Relaxed structures: P21/c ZrO2(11-1) on I4/mmm Sr4P2O(001)

2 cells of ZrO2(11-1) on 4 of Sr4P2O(001), with [101] along [1-10]; the film is strained by +3.6% and −0.2% in the plane and −0.9% along its normal. The learned potential PET-MAD placed the film on the substrate, for up to three pairs of terminations. DFT then relaxed up to 6 Å on each side of the interface, with the rest of the substrate held and the rest of the film rigid, and the same atoms of each slab alone.

The interface (108 O, 24 P, 48 Sr and 48 Zr atoms), relaxed in r2SCAN+rVV10:
228
Lattice="4.796 4.796 0 -9.592 9.592 0 0 0 56" pbc="T T F"
Sr 0.003 0.01 7.306
Sr -4.793 4.806 7.306
Sr 0.003 4.806 7.306
Sr -4.793 9.601 7.306
P 2.391 2.393 7.872
P -2.404 7.189 7.872
P 2.391 7.189 7.872
P -2.404 11.985 7.872
O -0.001 4.795 9.899
O 4.795 4.795 9.899
O -4.797 9.591 9.899
O -0.001 9.591 9.899
Sr -0.003 2.398 10.019
Sr -2.399 4.796 10.015
Sr 2.397 4.796 10.015
Sr -4.799 7.194 10.019
Sr -0.003 7.194 10.019
Sr -7.195 9.592 10.015
Sr -2.399 9.592 10.015
Sr -4.799 11.99 10.019
P -2.398 2.398 12.226
P 2.398 2.398 12.226
P -7.194 7.194 12.226
P -2.398 7.194 12.226
Sr 0 0 12.862
Sr -4.796 4.796 12.862
Sr 0 4.796 12.862
Sr -4.796 9.592 12.862
Sr -2.398 2.398 15.254
Sr 2.398 2.398 15.254
Sr -7.194 7.194 15.254
Sr -2.398 7.194 15.254
P 0 0 15.89
P -4.796 4.796 15.89
P 0 4.796 15.89
P -4.796 9.592 15.89
O -2.398 2.398 18.045
Sr 0 2.398 18.045
O 2.398 2.398 18.045
Sr -2.398 4.796 18.045
Sr 2.398 4.796 18.045
O -7.194 7.194 18.045
Sr -4.796 7.194 18.045
O -2.398 7.194 18.045
Sr 0 7.194 18.045
Sr -7.194 9.592 18.045
Sr -2.398 9.592 18.045
Sr -4.796 11.99 18.045
P 0 0 20.2
P -4.796 4.796 20.2
P 0 4.796 20.2
P -4.796 9.592 20.2
Sr -2.398 2.398 20.836
Sr 2.398 2.398 20.836
Sr -7.194 7.194 20.836
Sr -2.398 7.194 20.836
Sr 0 0 23.228
Sr -4.796 4.796 23.228
Sr 0 4.796 23.228
Sr -4.796 9.592 23.228
P -2.398 2.398 23.864
P 2.398 2.398 23.864
P -7.194 7.194 23.864
P -2.398 7.194 23.864
Sr 2.393 4.826 25.832
O -4.781 4.82 25.859
Sr -2.35 4.802 25.913
O 0.036 4.821 25.931
Sr -4.754 7.173 25.86
Sr 0.014 7.244 25.934
Sr -2.403 9.576 26.09
Sr 0.055 2.41 26.155
O 4.721 4.762 26.29
Sr -7.283 9.443 26.311
O -4.858 9.517 26.271
Sr -4.951 11.913 26.356
P -2.443 2.62 28.135
P -2.261 7.137 28.055
P 2.248 2.368 28.332
P -2.337 11.575 28.426
Sr -4.492 4.95 28.666
Sr 0.019 5.186 28.678
Sr 4.077 5.039 28.899
Sr -4.715 9.075 28.886
O 2.137 4.849 30.576
O -4.848 7.24 30.565
O 0.085 1.386 31.026
O -4.508 4.508 31.078
O -0.797 5.316 31.063
O -2.269 8.942 31.145
Zr -1.779 11.082 31.125
O -3.31 12.564 31.259
Zr 0.882 3.479 31.45
O -5.749 9.727 31.4
Zr -0.731 7.475 31.62
Zr -7.926 9.824 31.745
Zr -2.616 4.46 31.874
O -7.186 11.834 31.866
O 1.376 7.232 31.969
Zr -5.108 11.668 32.01
Zr 2.975 5.911 32.101
Zr -4.081 8.293 32.108
O -2.696 6.563 32.42
O -5.17 13.75 32.536
O -1.022 3.159 32.587
O -3.618 10.396 32.686
O -5.775 7.159 32.921
O 1.527 4.583 33.029
O -0.823 7.838 33.614
O -7.949 10.08 33.703
O -3.021 4.469 33.992
O -5.454 11.637 34.1
O 3.346 5.911 34.28
O -3.799 8.252 34.251
Zr -2.325 6.528 34.54
Zr -4.746 13.684 34.591
O -0.674 5.227 34.725
Zr -1.37 3.177 34.801
Zr -3.759 10.34 34.824
O -3.098 12.388 34.772
Zr -5.811 7.398 34.941
Zr 1.396 5.027 34.994
O 0.694 2.957 35.082
O -1.686 10.16 35.064
Zr -0.028 8.876 35.234
Zr -7.249 11.28 35.266
O 1.419 7.125 35.563
O -5.745 9.478 35.562
O 3.048 3.739 35.737
O -4.123 6.114 35.696
O -1.518 7.577 36.117
O -8.712 9.975 36.117
O -1.526 3.587 36.81
O -3.924 10.781 36.81
O 1.079 5.016 37.209
O -6.115 7.414 37.209
O 0.302 8.875 37.363
O -6.892 11.273 37.363
Zr 1.786 7.077 37.685
Zr -5.408 9.475 37.685
O 3.443 5.786 37.849
O -3.751 8.184 37.849
Zr 2.728 3.76 37.952
Zr -4.466 6.158 37.952
Zr 0.728 0.785 38.112
Zr -1.67 7.979 38.112
O -2.385 5.953 38.218
O -4.783 13.147 38.218
Zr -0.728 4.663 38.379
Zr -3.126 11.857 38.379
O 0.751 2.867 38.7
O -1.647 10.06 38.7
O -0.02 6.724 38.856
O -7.214 9.122 38.856
O -2.212 3.353 39.255
O -4.61 10.547 39.255
O 2.576 4.159 39.947
O -4.618 6.557 39.947
O 0.385 0.792 40.347
O -2.013 7.986 40.347
O -0.392 4.651 40.5
O -2.79 11.845 40.5
Zr 1.091 2.853 40.822
Zr -1.306 10.047 40.822
O 0.351 8.756 40.986
O -6.843 11.154 40.986
Zr -0.364 6.73 41.09
Zr -7.558 9.128 41.09
Zr -2.364 3.755 41.249
Zr -4.762 10.949 41.249
O 1.717 6.525 41.355
O -5.477 8.922 41.355
Zr 3.374 5.234 41.516
Zr -3.82 7.633 41.516
O -2.341 5.836 41.837
O -4.739 13.03 41.837
O -0.714 2.5 41.993
O -3.112 9.694 41.993
O 1.889 3.925 42.392
O -5.304 6.323 42.392
O -0.516 7.129 43.085
O -7.71 9.527 43.085
O -2.707 3.761 43.484
O -5.105 10.955 43.484
O 3.728 5.207 43.628
O -3.466 7.605 43.628
Zr -1.994 5.82 43.946
Zr -4.392 13.014 43.946
O -0.346 4.55 44.093
O -2.744 11.744 44.093
Zr -1.037 2.487 44.21
Zr -3.435 9.681 44.21
Zr 1.723 4.368 44.407
Zr -5.471 6.766 44.407
O 1.036 2.3 44.487
O -1.362 9.494 44.487
Zr 0.309 8.187 44.643
Zr -6.885 10.585 44.643
O 1.807 6.414 44.975
O -5.387 8.812 44.975
O -3.794 5.463 45.147
O -6.192 12.657 45.147
O -1.237 6.928 45.55
O -8.431 9.326 45.55
O -1.193 2.961 46.186
O -3.591 10.155 46.186
O 1.451 4.332 46.572
O -5.743 6.729 46.572
O 0.704 8.153 46.715
O -6.489 10.551 46.715
Zr 3.018 3.04 47.234
Zr -4.176 5.438 47.234
Zr 2.134 6.425 47.231
Zr -5.06 8.823 47.231
O 3.752 5.052 47.507
Zr -1.274 7.293 47.508
O -3.442 7.45 47.507
Zr -8.467 9.691 47.508
O -2.13 5.292 47.734
O -4.528 12.486 47.734
Zr -0.485 3.924 47.772
Zr -2.883 11.117 47.772
O 1.281 2.199 48.1
O -1.117 9.393 48.1
O 0.266 6.005 48.177
O -6.928 8.403 48.177
O -1.736 2.708 48.666
O -4.134 9.902 48.666

The strained slab of P21/c ZrO2(11-1) alone (96 O and 48 Zr atoms), relaxed in r2SCAN+rVV10:
144
Lattice="4.796 4.796 0 -9.592 9.592 0 0 0 32" pbc="T T F"
O 2.077 4.814 6.945
O -5.117 7.212 6.945
O 0.082 1.509 7.426
O -2.316 8.702 7.426
O -0.913 5.292 7.518
O -3.312 12.486 7.518
Zr 0.808 3.592 7.832
Zr -1.59 10.786 7.833
O 0.084 9.408 7.864
O -7.11 11.806 7.863
O 1.395 7.252 8.113
Zr -0.767 7.415 8.091
O -5.799 9.65 8.114
Zr -7.961 9.813 8.091
Zr -2.675 4.467 8.367
Zr 3.01 5.865 8.371
Zr -4.184 8.263 8.372
Zr -5.073 11.661 8.367
O -2.741 6.551 8.881
O -5.139 13.745 8.882
O -1.099 3.168 9.036
O -3.497 10.362 9.036
O 1.553 4.532 9.418
O -5.641 6.93 9.419
O -0.809 7.783 10.05
O -8.003 10.181 10.05
O -3.042 4.451 10.451
O -5.44 11.645 10.451
O 3.347 5.88 10.643
O -3.847 8.277 10.643
Zr -2.356 6.522 10.961
Zr -4.754 13.716 10.961
O -0.676 5.216 11.109
O -3.074 12.41 11.109
Zr -1.36 3.14 11.194
Zr -3.758 10.334 11.194
Zr 1.391 5.02 11.393
Zr -5.803 7.418 11.393
O 0.697 2.956 11.507
O -1.701 10.15 11.507
Zr -0.045 8.88 11.655
Zr -7.239 11.278 11.655
O 1.424 7.102 11.964
O -5.77 9.5 11.964
O 3.061 3.728 12.125
O -4.133 6.126 12.125
O -1.521 7.577 12.515
O -8.715 9.975 12.515
O -1.528 3.587 13.207
O -3.926 10.78 13.207
O 1.077 5.015 13.607
O -6.117 7.413 13.607
O 0.3 8.874 13.761
O -6.894 11.272 13.761
Zr 1.783 7.076 14.082
Zr -5.411 9.474 14.082
O 3.441 5.785 14.246
O -3.753 8.183 14.246
Zr 2.726 3.759 14.35
Zr -4.468 6.157 14.35
Zr 0.726 0.785 14.509
Zr -1.672 7.979 14.509
O -2.387 5.952 14.615
O -4.785 13.146 14.615
Zr -0.73 4.662 14.776
Zr -3.128 11.856 14.776
O 0.749 2.866 15.097
O -1.649 10.06 15.097
O -0.022 6.723 15.253
O -7.216 9.121 15.253
O -2.215 3.352 15.652
O -4.613 10.546 15.652
O 2.574 4.158 16.345
O -4.62 6.556 16.345
O 0.383 0.791 16.744
O -2.015 7.985 16.744
O -0.394 4.65 16.898
O -2.792 11.844 16.898
Zr 1.089 2.852 17.219
Zr -1.309 10.046 17.219
O 0.349 8.755 17.384
O -6.845 11.153 17.384
Zr -0.366 6.729 17.487
Zr -7.56 9.127 17.487
Zr -2.366 3.754 17.647
Zr -4.764 10.948 17.647
O 1.714 6.524 17.752
O -5.479 8.922 17.752
Zr 3.372 5.234 17.913
Zr -3.822 7.632 17.913
O -2.343 5.835 18.234
O -4.741 13.03 18.234
O -0.716 2.499 18.39
O -3.114 9.693 18.39
O 1.887 3.924 18.789
O -5.307 6.322 18.789
O -0.518 7.128 19.482
O -7.712 9.526 19.482
O -2.709 3.761 19.881
O -5.107 10.955 19.881
O 3.726 5.206 20.025
O -3.468 7.604 20.025
Zr -1.996 5.819 20.343
Zr -4.394 13.013 20.343
O -0.348 4.549 20.49
O -2.746 11.743 20.49
Zr -1.04 2.486 20.607
Zr -3.437 9.681 20.607
Zr 1.721 4.367 20.804
Zr -5.473 6.765 20.804
O 1.034 2.299 20.884
O -1.364 9.493 20.884
Zr 0.307 8.186 21.04
Zr -6.887 10.584 21.04
O 1.804 6.413 21.372
O -5.39 8.811 21.372
O -3.796 5.462 21.544
O -6.194 12.656 21.544
O -1.24 6.927 21.947
O -8.434 9.325 21.947
O -1.195 2.96 22.584
O -3.593 10.154 22.584
O 1.449 4.331 22.97
O -5.745 6.729 22.97
O 0.702 8.153 23.113
O -6.492 10.551 23.113
Zr 3.016 3.039 23.631
Zr -4.178 5.437 23.631
Zr 2.132 6.425 23.628
Zr -5.062 8.823 23.628
O 3.75 5.051 23.904
Zr -1.276 7.292 23.906
O -3.444 7.449 23.904
Zr -8.47 9.69 23.906
O -2.132 5.291 24.131
O -4.53 12.485 24.131
Zr -0.488 3.923 24.169
Zr -2.886 11.117 24.169
O 1.279 2.199 24.497
O -1.119 9.393 24.497
O 0.264 6.005 24.574
O -6.93 8.403 24.574
O -1.738 2.708 25.064
O -4.136 9.902 25.064
